Relaxed structures: P-1 Te3SeO8(001) on Cmcm CaSO4(001)

2 cells of Te3SeO8(001) on 3 of CaSO4(001), with [010] along [100]; the film is strained by +2.7% and +0.7% in the plane and −1.8% along its normal. The learned potential PET-MAD placed the film on the substrate, for up to three pairs of terminations. DFT then relaxed up to 6 Å on each side of the interface, with the rest of the substrate held and the rest of the film rigid, and the same atoms of each slab alone.

The interface (18 Ca, 136 O, 18 S, 8 Se and 24 Te atoms), relaxed in r2SCAN+rVV10:
204
Lattice="5.1884 4.6169 0 -8.7568 4.6169 0 0 0 56" pbc="T T F"
O -0.79 0.873 7.126
O -4.899 5.49 7.126
O -0.25 5.49 7.126
O -1.118 3.028 8.237
O -6.996 6.07 8.243
O -2.348 6.07 8.243
O 2.3 6.07 8.243
O -5.226 7.645 8.237
O -0.578 7.645 8.237
S -1.405 1.568 8.256
Ca -3.51 3.932 8.346
Ca 1.138 3.932 8.346
S -5.513 6.185 8.256
S -0.864 6.185 8.256
Ca -2.97 8.549 8.346
O -0.857 0.959 9.501
O -4.965 5.576 9.501
O -0.317 5.576 9.501
O -3.259 3.661 10.614
O 1.389 3.661 10.614
O -2.719 8.278 10.614
Ca -0.611 0.687 11.79
O 1.666 1.557 11.805
S -2.673 3.002 11.803
S 1.976 3.002 11.803
O -5.85 3.141 11.807
O -1.202 3.141 11.807
O 3.447 3.141 11.807
Ca -4.719 5.303 11.79
Ca -0.071 5.303 11.79
O -2.442 6.174 11.805
O 2.206 6.174 11.805
S -2.133 7.619 11.803
O -3.267 3.671 12.979
O 1.382 3.671 12.979
O -2.727 8.288 12.979
O -0.842 0.946 14.105
O -4.95 5.563 14.105
O -0.302 5.563 14.105
S -1.429 1.606 15.285
O -5.771 3.049 15.285
O -1.122 3.049 15.285
Ca -3.495 3.927 15.285
Ca 1.154 3.927 15.285
O -7.006 6.086 15.285
O -2.358 6.086 15.285
O 2.291 6.086 15.285
S -5.538 6.223 15.285
S -0.889 6.223 15.285
O -5.23 7.666 15.285
Ca -2.955 8.544 15.285
O -0.842 0.946 16.465
O -4.95 5.563 16.465
O -0.302 5.563 16.465
O -3.267 3.671 17.591
O 1.382 3.671 17.591
O -2.727 8.288 17.591
Ca -0.614 0.69 18.771
O 1.662 1.568 18.771
S -2.679 3.011 18.771
S 1.969 3.011 18.771
O -5.859 3.148 18.771
O -1.211 3.148 18.771
O 3.438 3.148 18.771
Ca -4.722 5.307 18.771
Ca -0.074 5.307 18.771
O -2.446 6.185 18.771
O 2.202 6.185 18.771
S -2.139 7.628 18.771
O -3.267 3.671 19.95
O 1.382 3.671 19.95
O -2.727 8.288 19.95
O -0.842 0.946 21.077
O -4.95 5.563 21.077
O -0.302 5.563 21.077
Ca 1.141 3.935 22.242
O 2.275 6.09 22.241
S -5.538 6.238 22.25
O -5.236 7.684 22.232
Ca -2.965 8.559 22.238
S -1.44 1.611 22.26
O -5.777 3.05 22.268
O -1.134 3.058 22.25
Ca -3.499 3.921 22.264
O -7.008 6.089 22.262
O -2.363 6.079 22.265
S -0.891 6.218 22.266
O -0.298 5.548 23.444
O -4.929 5.59 23.434
O -0.867 0.96 23.457
O 1.462 3.661 24.505
O -2.884 8.258 24.515
O -3.296 3.583 24.574
O -5.876 3.184 25.475
O -7.075 6.1 25.611
S -2.146 7.642 25.641
S 1.896 2.95 25.724
Ca -4.723 5.293 25.676
O -2.43 6.179 25.684
Ca -0.625 0.654 25.823
S -2.735 3.021 25.825
O -1.263 3.153 25.837
Ca -0.07 5.312 25.787
O 3.365 3.134 25.934
O 2.171 6.179 25.932
O 1.12 3.486 26.842
O -3.358 3.765 26.94
O -2.619 8.296 26.872
O -0.318 6.244 28.016
O 4.327 4.997 28.442
Se -1.862 6.163 28.629
Se 2.852 4.172 28.818
O -5.436 7.165 29.097
O -1.704 4.496 29.346
Te -7.824 5.306 29.743
O 0.233 2.441 29.779
Te -3.316 3.081 29.816
O -4.4 4.63 29.798
O -1.865 7.12 30.027
O 2.49 4.754 30.385
Te -0.294 3.954 31.005
Te -4.661 6.265 31.028
O -6.457 5.665 31.214
O 0.755 6.811 31.177
O -3.614 9.116 31.159
O -2.039 3.128 31.323
Te -0.72 7.291 32.331
Te 3.609 4.979 32.369
O 0.193 2.741 32.481
O 3.327 3.089 32.549
O -4.222 4.984 32.495
O -1.132 5.413 32.469
O -0.319 0.386 33.831
O -4.697 2.695 33.831
O 1.738 4.577 33.857
O -2.641 6.886 33.857
Te 1.403 2.682 33.984
Te -2.975 4.99 33.984
O -2.467 2.064 35.029
O -6.845 4.373 35.029
O -0.14 3.269 35.103
O -4.519 5.577 35.103
Te 0.949 6.061 35.316
Te -3.429 8.369 35.316
O 2.463 2.827 36.177
O -1.916 5.135 36.177
O -0.187 0.769 36.514
Te -1.117 2.447 36.52
O -4.565 3.077 36.514
Te -5.496 4.755 36.52
O 1.998 5.237 37.146
O -2.38 7.546 37.146
Se 2.092 3.605 37.655
Se -2.287 5.914 37.655
O 0.444 3.16 37.89
O -3.934 5.468 37.89
O -2.206 2.74 39.411
O -6.584 5.049 39.411
Se -3.857 2.301 39.644
Se -8.235 4.609 39.644
O 1.426 5.284 40.15
O -2.952 7.592 40.15
O 2.793 2.827 40.789
Te -0.65 3.46 40.781
O -1.586 5.135 40.789
Te -5.029 5.768 40.781
O 0.149 0.762 41.123
O -4.23 3.07 41.123
Te 2.472 4.464 41.984
Te -1.906 6.772 41.984
O -1.621 2.632 42.201
O -5.999 4.941 42.201
O 0.7 3.845 42.272
O -3.678 6.153 42.272
Te -3.168 3.224 43.318
Te -7.546 5.533 43.318
O 1.701 5.944 43.448
O -2.677 8.252 43.448
O 2.929 3.221 43.472
O -1.449 5.529 43.472
O -0.637 0.478 44.844
O -5.016 2.787 44.844
O -1.915 3.229 44.796
O -6.294 5.537 44.796
Te -0.216 5.529 44.956
Te -4.594 7.838 44.956
O 0.3 2.635 46.029
O -4.078 4.943 46.029
O 2.643 3.763 46.111
O -1.736 6.072 46.111
Te -1.481 1.987 46.303
Te -5.86 4.295 46.303
O 0.898 5.618 47.196
O -3.481 7.927 47.196
Te 1.658 2.951 47.547
O -1.83 3.574 47.54
Te -2.72 5.259 47.547
O -6.208 5.883 47.54
O -0.458 1.153 48.133
O -4.837 3.461 48.133
Se 0.475 6.441 48.623
Se -3.904 8.749 48.623
O 3.217 3.695 48.865
O -1.162 6.003 48.865

The strained slab of P-1 Te3SeO8(001) alone (64 O, 8 Se and 24 Te atoms), relaxed in r2SCAN+rVV10:
96
Lattice="5.1884 4.6169 0 -8.7568 4.6169 0 0 0 33.6" pbc="T T F"
O 4.588 4.49 6.612
O 0.209 6.799 6.611
Se 2.939 4.069 6.824
Se -1.439 6.378 6.824
O -1.342 4.745 7.327
O -5.721 7.053 7.327
O 0.028 2.303 7.942
Te -3.443 2.942 7.922
O -4.35 4.611 7.942
Te -7.822 5.25 7.923
O 2.504 4.896 8.243
O -1.874 7.205 8.243
Te -0.304 3.899 9.151
Te -4.683 6.207 9.151
O -2.083 3.276 9.426
O -6.461 5.585 9.426
O 0.773 6.752 9.361
O -3.606 9.061 9.361
Te 3.628 4.966 10.508
Te -0.751 7.275 10.508
O 3.256 3.1 10.633
O -1.123 5.409 10.633
O 0.142 2.678 10.659
O -4.236 4.986 10.659
O -0.337 0.372 11.985
O -4.715 2.681 11.985
O 1.719 4.564 12.012
O -2.659 6.872 12.012
Te 1.385 2.668 12.139
Te -2.994 4.976 12.139
O -2.485 2.05 13.184
O -6.864 4.359 13.184
O -0.159 3.255 13.258
O -4.537 5.564 13.258
Te 0.931 6.047 13.471
Te -3.448 8.355 13.471
O 2.444 2.813 14.332
O -1.934 5.122 14.332
O -0.205 0.755 14.669
Te -1.136 2.433 14.675
O -4.584 3.064 14.669
Te -5.514 4.741 14.675
O 1.98 5.224 15.301
O -2.398 7.532 15.301
Se 2.073 3.592 15.81
Se -2.305 5.9 15.81
O 0.425 3.146 16.045
O -3.953 5.455 16.045
O -2.224 2.727 17.566
O -6.603 5.035 17.566
Se -3.876 2.287 17.798
Se -8.254 4.595 17.798
O 1.408 5.27 18.305
O -2.971 7.579 18.305
O 2.774 2.813 18.944
Te -0.669 3.446 18.936
O -1.604 5.121 18.944
Te -5.047 5.755 18.936
O 0.13 0.748 19.278
O -4.248 3.057 19.278
Te 2.454 4.45 20.139
Te -1.924 6.759 20.139
O -1.64 2.619 20.356
O 0.681 3.831 20.427
O -6.018 4.927 20.356
O -3.697 6.139 20.427
Te -3.187 3.211 21.473
Te -7.565 5.519 21.473
O 2.911 3.207 21.627
O -1.468 5.515 21.627
O 1.683 5.93 21.603
O -2.696 8.239 21.603
O -0.656 0.465 22.999
O -5.034 2.773 22.999
O -1.934 3.215 22.951
O -6.312 5.524 22.951
Te -0.234 5.516 23.111
Te -4.613 7.824 23.111
O 0.282 2.621 24.183
O -4.097 4.929 24.183
O 2.624 3.75 24.266
O -1.754 6.058 24.266
Te -1.5 1.973 24.458
Te -5.878 4.282 24.458
O 0.879 5.604 25.351
O -3.499 7.913 25.351
Te 1.639 2.937 25.702
O -1.848 3.56 25.695
Te -2.739 5.246 25.702
O -6.226 5.869 25.695
O -0.477 1.139 26.288
O -4.855 3.448 26.288
Se 0.456 6.427 26.778
Se -3.922 8.736 26.778
O 3.198 3.681 27.02
O -1.18 5.99 27.02
